Relaxed point defects in NbN (P63/mmc)

Each is one defect in a periodic cell, named by the atoms that it adds and removes. Nearby atoms may have rearranged, and its site needn't be the most stable one. Unless it was free, the lattice is the bulk crystal's, which may come from another functional.

Zn in place of one Nb atom (N32Nb31Zn), relaxed in r2SCAN:
64
Lattice="7.4244 2.5719 -5.5804 -1.4849 7.7156 -5.5804 -1.4849 7.7156 5.5804" pbc="T T T"
Nb 4.464 9.447 -9.764
N 2.973 10.287 -8.371
N 5.945 10.254 -8.339
N 4.432 12.877 -8.338
Nb 4.455 6.005 -6.974
Nb 2.973 8.576 -6.975
Nb 5.944 8.569 -6.972
Nb 4.458 11.145 -6.995
N 2.967 5.149 -5.575
N 5.918 5.161 -5.61
N 1.491 7.716 -5.579
N 4.452 7.722 -5.575
N 2.98 10.292 -5.581
N 1.486 12.865 -5.574
N 4.464 12.858 -5.582
N 2.969 15.434 -5.574
Nb 1.488 4.291 -4.184
Nb 4.473 4.286 -4.184
Nb 5.953 6.849 -4.184
Nb -0.002 6.873 -4.184
Nb 2.974 6.86 -4.184
Zn -1.486 9.435 -4.184
Nb 1.475 9.431 -4.184
Nb 4.456 9.431 -4.184
Nb -0.006 11.992 -4.184
Nb 2.979 12.005 -4.184
Nb 1.49 14.576 -4.184
Nb 4.46 14.571 -4.184
N 1.485 2.571 -2.785
N 0.005 5.139 -2.787
N 2.967 5.149 -2.793
N 1.491 7.716 -2.789
N 4.452 7.722 -2.793
N 0.035 10.306 -2.758
N 2.98 10.292 -2.787
N -1.479 12.863 -2.79
N 1.486 12.865 -2.794
N 4.464 12.858 -2.786
N 0.001 15.435 -2.786
N 2.969 15.434 -2.794
Nb 1.492 0.857 -1.373
Nb 0.006 3.433 -1.373
Nb 2.979 3.434 -1.396
Nb 1.488 6.004 -1.393
Nb 4.455 6.005 -1.394
Nb 0.007 8.573 -1.414
Nb 2.973 8.576 -1.393
Nb 5.944 8.569 -1.396
Nb -1.479 11.149 -1.415
Nb 1.494 11.15 -1.392
Nb 4.458 11.144 -1.373
Nb 0.003 13.72 -1.395
N 1.52 2.59 -0.029
N 0.006 5.148 0.003
N -1.48 7.722 -0.002
N 1.486 7.72 -0.001
N 0 10.287 -0.002
N 2.973 10.287 0.003
N 5.945 10.254 -0.029
N -1.479 12.855 0
Nb 0.002 6.868 1.396
Nb -1.481 9.433 1.396
Nb 1.482 9.43 1.396
N -1.48 7.722 2.795
